Relaxed surfaces of ZrHf2B4 (Immm)

Miller indices refer to the conventional cell with roughly a = 3.5 Å, b = 14.7 Å, c = 3.2 Å. A slab's termination, or an adsorbate's site, needn't be the most stable one. Unless it was free, the lattice is the bulk crystal's, which may come from another functional.

A (010) slab (8 B, 4 Hf and 2 Zr atoms), relaxed in r2SCAN:
14
Lattice="3.1936 0 0 0 3.5245 0 0 0 27.7014" pbc="T T F"
Hf 0 0 7.573
B 1.597 1.762 8.342
B 0 1.762 9.264
Zr 1.597 0 10.197
B 0 1.762 11.146
B 1.597 1.762 12.099
Hf 0 0 12.879
Hf 1.597 1.762 14.823
B 0 0 15.602
B 1.597 0 16.555
Zr 0 1.762 17.504
B 1.597 0 18.438
B 0 0 19.359
Hf 1.597 1.762 20.128
